Relaxed structures: Fm-3m Ir(100) on Pnma SrZrO3(010)

5 cells of Ir(100) on 1 of SrZrO3(010), with [031] along [001]; the film is strained by −3.9% and −4.6% in the plane and +3.1% along its normal. The learned potential PET-MAD placed the film on the substrate, for up to three pairs of terminations. DFT then relaxed up to 6 Å on each side of the interface, with the rest of the substrate held and the rest of the film rigid, and the same atoms of each slab alone.

The interface (35 Ir, 30 O, 10 Sr and 10 Zr atoms), relaxed in r2SCAN+rVV10:
85
Lattice="5.782 0 0 0 5.8258 0 0 0 46.08" pbc="T T F"
O 3.272 2.736 6.704
O 5.402 5.648 6.703
Sr 3.007 0.238 6.848
Sr 5.671 3.154 6.852
O 1.73 4.651 8.449
O 1.163 1.737 8.45
Zr 0.014 0.02 8.704
Zr 2.879 2.931 8.704
O 4.058 1.171 9.005
O 4.616 4.085 9.006
O 0.414 0.118 10.8
Sr 5.761 2.729 10.815
O 2.478 3.032 10.801
Sr 2.914 5.641 10.814
O 4.118 1.238 12.526
O 4.555 4.151 12.526
Zr 0 0 12.839
Zr 2.891 2.913 12.839
O 1.227 1.675 13.151
O 1.664 4.588 13.151
Sr 2.855 0.178 14.889
O 3.312 2.806 14.889
Sr 0.036 3.091 14.889
O 5.361 5.718 14.889
O 1.227 1.675 16.627
O 1.664 4.588 16.627
Zr 0 0 16.94
Zr 2.891 2.913 16.94
O 4.118 1.238 17.253
O 4.555 4.151 17.253
O 0.42 0.107 18.991
Sr 5.746 2.735 18.991
O 2.47 3.02 18.991
Sr 2.927 5.648 18.991
O 4.138 1.256 20.703
O 4.537 4.17 20.711
Zr 5.779 0.003 21.04
Zr 2.892 2.912 21.029
O 1.251 1.655 21.342
O 1.642 4.565 21.342
Sr 2.851 0.174 23.068
O 3.379 2.792 23.086
Sr 0.031 3.106 23.052
O 5.317 5.72 23.099
O 1.272 1.586 24.581
O 1.584 4.483 24.574
Zr 0.045 0.027 25.112
Zr 2.791 2.93 25.055
O 3.971 1.051 25.4
O 4.637 4.041 25.4
Ir 3.758 0.777 27.45
Ir 4.908 4.176 27.454
Ir 0.328 1.875 27.671
Ir 2.587 3.064 27.748
Ir 1.457 5.379 27.66
Ir 5.49 0.132 29.523
Ir 2.042 1.287 29.565
Ir 4.356 2.463 29.56
Ir 0.856 3.648 29.575
Ir 3.22 4.814 29.553
Ir 3.773 0.723 31.54
Ir 2.615 3.052 31.542
Ir 4.924 4.216 31.546
Ir 1.456 5.38 31.539
Ir 0.304 1.883 31.551
Ir 5.505 0.138 33.535
Ir 2.036 1.304 33.535
Ir 4.348 2.469 33.535
Ir 0.879 3.634 33.535
Ir 3.192 4.799 33.535
Ir 3.771 0.72 35.518
Ir 0.302 1.885 35.518
Ir 2.615 3.051 35.518
Ir 4.928 4.216 35.518
Ir 1.458 5.381 35.518
Ir 5.508 0.137 37.494
Ir 2.039 1.302 37.494
Ir 4.352 2.467 37.494
Ir 0.883 3.632 37.494
Ir 3.196 4.798 37.494
Ir 3.777 0.719 39.413
Ir 0.308 1.884 39.413
Ir 2.621 3.049 39.413
Ir 4.933 4.215 39.413
Ir 1.464 5.38 39.413

The slab of Pnma SrZrO3(010) alone (30 O, 10 Sr and 10 Zr atoms), relaxed in r2SCAN+rVV10:
50
Lattice="5.782 0 0 0 5.8258 0 0 0 32" pbc="T T F"
O 3.272 2.736 6.693
O 5.402 5.648 6.692
Sr 3.007 0.238 6.837
Sr 5.671 3.154 6.841
O 1.163 1.737 8.439
O 1.73 4.651 8.438
Zr 0.014 0.02 8.693
Zr 2.879 2.931 8.693
O 4.058 1.171 8.994
O 4.616 4.085 8.995
O 0.414 0.118 10.79
Sr 5.761 2.729 10.804
O 2.478 3.032 10.79
Sr 2.914 5.641 10.803
O 4.118 1.238 12.515
O 4.555 4.151 12.515
Zr 0 0 12.828
Zr 2.891 2.913 12.828
O 1.227 1.675 13.141
O 1.664 4.588 13.141
Sr 2.855 0.178 14.879
O 3.312 2.806 14.879
Sr 0.036 3.091 14.879
O 5.361 5.718 14.879
O 1.227 1.675 16.616
O 1.664 4.588 16.616
Zr 0 0 16.929
Zr 2.891 2.913 16.929
O 4.118 1.238 17.242
O 4.555 4.151 17.242
O 0.42 0.107 18.98
Sr 5.746 2.735 18.98
O 2.47 3.02 18.98
Sr 2.927 5.648 18.98
O 4.146 1.265 20.688
O 4.527 4.178 20.689
Zr 2.885 2.897 21.011
Zr 0.005 5.81 21.011
O 1.245 1.656 21.35
O 1.645 4.568 21.351
O 3.311 2.847 23.074
O 5.361 5.762 23.074
Sr 2.827 0.106 23.188
Sr 0.063 3.019 23.188
O 1.374 1.516 24.793
O 1.516 4.429 24.794
Zr 5.716 0.019 25.024
Zr 2.955 2.931 25.024
O 4.221 1.341 25.318
O 4.449 4.254 25.314

The strained slab of Fm-3m Ir(100) alone (35 Ir atoms), relaxed in r2SCAN+rVV10:
35
Lattice="5.782 0 0 0 5.8258 0 0 0 25.6" pbc="T T F"
Ir 3.777 0.73 6.898
Ir 0.308 1.895 6.898
Ir 2.621 3.06 6.898
Ir 4.933 4.225 6.898
Ir 1.464 5.391 6.898
Ir 5.512 0.147 8.822
Ir 2.043 1.312 8.823
Ir 4.356 2.478 8.823
Ir 0.886 3.643 8.823
Ir 3.199 4.808 8.822
Ir 3.777 0.73 10.803
Ir 0.308 1.895 10.803
Ir 2.621 3.06 10.803
Ir 4.934 4.225 10.803
Ir 1.465 5.391 10.803
Ir 5.511 0.147 12.796
Ir 2.042 1.313 12.796
Ir 4.355 2.478 12.796
Ir 0.886 3.643 12.796
Ir 3.199 4.808 12.796
Ir 3.778 0.729 14.78
Ir 0.309 1.895 14.78
Ir 2.621 3.06 14.78
Ir 4.934 4.225 14.78
Ir 1.465 5.39 14.78
Ir 5.515 0.146 16.755
Ir 2.046 1.311 16.755
Ir 4.359 2.476 16.755
Ir 0.889 3.641 16.755
Ir 3.202 4.807 16.755
Ir 3.784 0.728 18.674
Ir 0.314 1.893 18.674
Ir 2.627 3.058 18.674
Ir 4.94 4.224 18.674
Ir 1.471 5.389 18.674

The interface (35 Ir, 30 O, 10 Sr and 10 Zr atoms), relaxed in r2SCAN+rVV10:
85
Lattice="5.782 0 0 0 5.8258 0 0 0 48" pbc="T T F"
O 4.189 1.306 7.365
O 4.484 4.22 7.359
Zr 5.714 0.023 7.637
Zr 2.957 2.938 7.637
O 1.35 1.535 7.86
O 1.542 4.449 7.861
Sr 2.829 0.134 9.48
Sr 0.061 3.045 9.479
O 3.302 2.832 9.591
O 5.373 5.742 9.59
O 1.225 1.672 11.317
O 1.665 4.585 11.318
Zr 2.884 2.901 11.648
Zr 0.005 5.813 11.649
O 4.118 1.238 11.948
O 4.555 4.151 11.948
O 0.42 0.107 13.686
Sr 5.746 2.735 13.686
O 2.47 3.02 13.686
Sr 2.927 5.648 13.686
O 4.118 1.238 15.423
O 4.555 4.151 15.423
Zr 0 0 15.736
Zr 2.891 2.913 15.736
O 1.227 1.675 16.049
O 1.664 4.588 16.049
Sr 2.855 0.178 17.787
O 3.312 2.806 17.787
Sr 0.036 3.091 17.787
O 5.361 5.718 17.787
O 1.227 1.675 19.525
O 1.664 4.588 19.525
Zr 0 0 19.838
Zr 2.891 2.913 19.838
O 4.118 1.238 20.151
O 4.555 4.151 20.151
O 0.43 0.093 21.896
Sr 5.755 2.742 21.882
O 2.472 3.035 21.876
Sr 2.928 5.64 21.873
O 4.122 1.215 23.596
O 4.576 4.155 23.655
Zr 0.003 0.009 23.898
Zr 2.894 2.927 23.988
O 1.211 1.67 24.227
O 1.649 4.597 24.274
Sr 2.851 0.261 25.916
O 3.358 2.709 25.904
Sr 5.745 3.057 25.889
O 5.392 5.793 26.055
Ir 5.483 0.016 27.979
Ir 4.171 2.339 28.835
Ir 1.73 1.291 28.878
Ir 0.665 3.695 28.897
Ir 3.107 4.852 28.893
Ir 2.411 3.064 30.745
Ir 3.564 0.733 30.794
Ir 0.079 1.888 30.794
Ir 4.718 4.232 30.813
Ir 1.23 5.393 30.795
Ir 5.296 0.143 32.758
Ir 1.826 1.318 32.766
Ir 4.137 2.479 32.775
Ir 0.678 3.641 32.769
Ir 2.982 4.806 32.776
Ir 3.562 0.729 34.753
Ir 0.093 1.894 34.753
Ir 2.405 3.059 34.753
Ir 4.718 4.224 34.753
Ir 1.249 5.389 34.753
Ir 5.297 0.146 36.736
Ir 1.828 1.311 36.736
Ir 4.141 2.476 36.736
Ir 0.672 3.641 36.736
Ir 2.984 4.806 36.736
Ir 3.565 0.727 38.712
Ir 0.096 1.892 38.712
Ir 2.409 3.058 38.712
Ir 4.721 4.223 38.712
Ir 1.252 5.388 38.712
Ir 5.303 0.144 40.631
Ir 1.834 1.31 40.631
Ir 4.147 2.475 40.631
Ir 0.677 3.64 40.631
Ir 2.99 4.805 40.631

The slab of Pnma SrZrO3(010) alone (30 O, 10 Sr and 10 Zr atoms), relaxed in r2SCAN+rVV10:
50
Lattice="5.782 0 0 0 5.8258 0 0 0 32" pbc="T T F"
O 4.189 1.306 6.698
O 4.484 4.22 6.693
Zr 5.714 0.023 6.971
Zr 2.957 2.938 6.971
O 1.35 1.535 7.193
O 1.542 4.449 7.195
Sr 2.829 0.134 8.814
Sr 0.061 3.045 8.813
O 3.302 2.832 8.924
O 5.373 5.742 8.924
O 1.225 1.672 10.651
O 1.665 4.585 10.652
Zr 2.884 2.901 10.982
Zr 0.005 5.813 10.983
O 4.118 1.238 11.281
O 4.555 4.151 11.281
O 0.42 0.107 13.019
Sr 5.746 2.735 13.019
O 2.47 3.02 13.019
Sr 2.927 5.648 13.019
O 4.118 1.238 14.757
O 4.555 4.151 14.757
Zr 0 0 15.07
Zr 2.891 2.913 15.07
O 1.227 1.675 15.383
O 1.664 4.588 15.383
Sr 2.855 0.178 17.121
O 3.312 2.806 17.121
Sr 0.036 3.091 17.121
O 5.361 5.718 17.121
O 1.227 1.675 18.858
O 1.664 4.588 18.858
Zr 0 0 19.171
Zr 2.891 2.913 19.171
O 4.118 1.238 19.484
O 4.555 4.151 19.484
O 0.41 0.109 21.219
Sr 5.758 2.73 21.196
O 2.481 3.022 21.219
Sr 2.914 5.644 21.197
O 4.057 1.175 23.012
O 4.615 4.087 23.011
Zr 0.014 0.023 23.306
Zr 2.876 2.937 23.306
O 1.155 1.749 23.555
O 1.735 4.662 23.555
Sr 3.005 0.24 25.153
Sr 5.667 3.153 25.153
O 3.266 2.743 25.307
O 5.406 5.656 25.306
